Relaxed structures: Fm-3m Xe(111) on P-3m1 SrMg2As2(0001)

1 cell of Xe(111) on 1 of SrMg2As2(0001), with [01-1] along [11-20]; the film is strained by +1.7% and +1.7% in the plane and −0.6% along its normal. The learned potential PET-MAD placed the film on the substrate, for up to three pairs of terminations. DFT then relaxed up to 6 Å on each side of the interface, with the rest of the substrate held and the rest of the film rigid, and the same atoms of each slab alone.

The interface (As6Mg6Sr3Xe6), relaxed in r2SCAN+rVV10:
21
Lattice="4.402 0 0 -2.201 3.8122 0 0 0 56" pbc="T T F"
Mg 2.197 1.274 7.458
As -0.003 2.544 8.044
Sr 0.001 0.004 10.055
As 2.201 1.271 11.974
Mg 0 2.542 12.781
Mg 2.201 1.271 14.679
As 0 2.542 15.486
Sr 0 0 17.424
As 2.201 1.271 19.363
Mg 0 2.542 20.169
Mg 2.201 1.271 22.068
As -0.001 2.54 22.872
Sr 2.197 3.81 24.794
As 2.196 1.266 26.782
Mg -0.006 2.538 27.374
Xe -0.041 2.565 30.8
Xe 2.149 3.81 34.303
Xe 2.115 1.27 37.851
Xe -0.086 2.541 41.362
Xe 2.082 3.792 44.946
Xe 2.13 1.251 48.542

The strained slab of Fm-3m Xe(111) alone (Xe6), relaxed in r2SCAN+rVV10:
6
Lattice="4.402 0 0 -2.201 3.8122 0 0 0 32" pbc="T T F"
Xe -0.094 2.528 7.064
Xe 4.285 0.009 10.661
Xe 2.115 1.27 14.245
Xe -0.086 2.541 17.756
Xe 2.082 3.792 21.34
Xe 2.13 1.251 24.936
